Relaxed structures: Fm-3m Rh2P(111) on I4/mmm In(110)

5 cells of Rh2P(111) on 6 of In(110), with [1-21] along [1-11]; the film is strained by +2.6% and −1.4% in the plane and −0.5% along its normal. The learned potential PET-MAD placed the film on the substrate, for up to three pairs of terminations. DFT then relaxed up to 6 Å on each side of the interface, with the rest of the substrate held and the rest of the film rigid, and the same atoms of each slab alone.

The interface (30 In, 20 P and 40 Rh atoms), relaxed in r2SCAN+rVV10:
90
Lattice="-6.6451 0 0 -3.2294 -9.9672 0 0 0 35.84" pbc="T T F"
In -6.582 -6.646 6.772
In -3.259 -6.646 6.772
In -6.613 -3.324 6.772
In -3.29 -3.324 6.772
In -6.644 -0.001 6.772
In -3.321 -0.001 6.772
In -8.228 -8.311 9.107
In -4.905 -8.311 9.107
In -8.259 -4.989 9.107
In -4.936 -4.989 9.107
In -4.967 -1.667 9.107
In -1.645 -1.667 9.107
In -6.583 -6.645 11.442
In -3.26 -6.645 11.442
In -6.614 -3.322 11.442
In -3.291 -3.322 11.442
In -3.322 0 11.442
In 0 0 11.442
In -4.807 -8.34 13.581
In -4.841 -4.945 13.606
In -8.008 -4.736 13.831
In -7.938 -8.583 13.851
In -5.711 -1.724 14.041
In -2.383 -1.618 14.029
In -3.023 -6.677 15.475
In -6.791 -6.639 16.317
In -4.311 -9.244 16.352
In -4.301 -4.134 16.391
In -7.446 -2.735 16.466
In -4.149 -0.619 16.476
Rh -6.302 -8.637 18.134
Rh -6.346 -4.633 18.142
Rh -2.988 -6.633 18.157
Rh -3.004 -2.624 18.158
Rh -6.353 -0.687 18.156
P -8.506 -8.617 18.963
P -5.164 -6.646 19.002
P -1.9 -4.671 18.972
P -5.215 -2.65 19.034
P -1.911 -0.671 19.043
Rh -4.064 -8.649 19.739
Rh -7.383 -6.645 19.733
Rh -4.104 -4.639 19.742
Rh -7.435 -2.664 19.765
Rh -4.13 -0.654 19.756
Rh -8.453 -8.639 21.322
Rh -5.139 -6.653 21.335
Rh -1.846 -4.667 21.324
Rh -5.179 -2.663 21.356
Rh -1.876 -0.671 21.359
P -4.006 -8.644 22.124
P -7.354 -6.655 22.113
P -4.045 -4.663 22.124
P -7.389 -2.676 22.129
P -4.087 -0.664 22.126
Rh -6.219 -8.646 22.908
Rh -2.911 -6.658 22.911
Rh -6.257 -4.669 22.907
Rh -2.947 -2.674 22.913
Rh -6.288 -0.674 22.913
Rh -3.963 -8.659 24.489
Rh -7.304 -6.666 24.489
Rh -4 -4.672 24.489
Rh -7.341 -2.679 24.489
Rh -4.037 -0.685 24.489
P -6.17 -8.66 25.264
P -2.866 -6.667 25.264
P -6.208 -4.673 25.264
P -2.904 -2.68 25.264
P -6.245 -0.686 25.264
Rh -8.377 -8.665 26.049
Rh -5.073 -6.672 26.049
Rh -1.769 -4.678 26.049
Rh -5.11 -2.685 26.049
Rh -1.806 -0.691 26.049
Rh -6.114 -8.678 27.605
Rh -2.811 -6.685 27.605
Rh -6.152 -4.691 27.605
Rh -2.848 -2.698 27.605
Rh -6.189 -0.704 27.605
P -8.32 -8.682 28.415
P -5.016 -6.689 28.415
P -1.712 -4.695 28.415
P -5.053 -2.702 28.415
P -1.749 -0.708 28.415
Rh -3.881 -8.685 29.123
Rh -7.222 -6.692 29.123
Rh -3.918 -4.698 29.123
Rh -7.259 -2.705 29.123
Rh -3.955 -0.711 29.123

The strained slab of Fm-3m Rh2P(111) alone (20 P and 40 Rh atoms), relaxed in r2SCAN+rVV10:
60
Lattice="-6.6451 0 0 -3.2294 -9.9672 0 0 0 24" pbc="T T F"
Rh -6.289 -8.632 6.578
Rh -2.985 -6.639 6.578
Rh -6.328 -4.646 6.577
Rh -3.022 -2.65 6.577
Rh -6.364 -0.658 6.578
P -8.499 -8.633 7.285
P -5.195 -6.64 7.283
P -1.891 -4.646 7.283
P -5.232 -2.653 7.283
P -1.929 -0.659 7.284
Rh -4.058 -8.637 8.094
Rh -7.399 -6.644 8.093
Rh -4.095 -4.649 8.092
Rh -7.436 -2.657 8.094
Rh -4.133 -0.663 8.094
Rh -8.444 -8.646 9.652
Rh -5.14 -6.652 9.651
Rh -1.836 -4.659 9.651
Rh -5.177 -2.666 9.651
Rh -1.873 -0.672 9.651
P -4.009 -8.645 10.435
P -7.35 -6.652 10.434
P -4.047 -4.659 10.433
P -7.387 -2.665 10.434
P -4.083 -0.672 10.434
Rh -6.217 -8.65 11.213
Rh -2.913 -6.656 11.214
Rh -6.255 -4.663 11.213
Rh -2.95 -2.67 11.214
Rh -6.292 -0.676 11.214
Rh -3.959 -8.659 12.789
Rh -7.3 -6.666 12.789
Rh -3.996 -4.672 12.789
Rh -7.337 -2.679 12.789
Rh -4.033 -0.685 12.789
P -6.166 -8.66 13.564
P -2.862 -6.667 13.564
P -6.204 -4.673 13.564
P -2.9 -2.68 13.564
P -6.241 -0.686 13.564
Rh -8.373 -8.665 14.348
Rh -5.069 -6.672 14.348
Rh -1.765 -4.678 14.348
Rh -5.106 -2.685 14.348
Rh -1.802 -0.691 14.348
Rh -6.11 -8.678 15.905
Rh -2.807 -6.685 15.905
Rh -6.148 -4.691 15.905
Rh -2.844 -2.698 15.905
Rh -6.185 -0.704 15.905
P -8.316 -8.682 16.715
P -5.012 -6.689 16.715
P -1.708 -4.695 16.715
P -5.049 -2.702 16.715
P -1.745 -0.708 16.715
Rh -3.877 -8.685 17.423
Rh -7.218 -6.692 17.423
Rh -3.914 -4.698 17.423
Rh -7.255 -2.705 17.423
Rh -3.951 -0.711 17.423
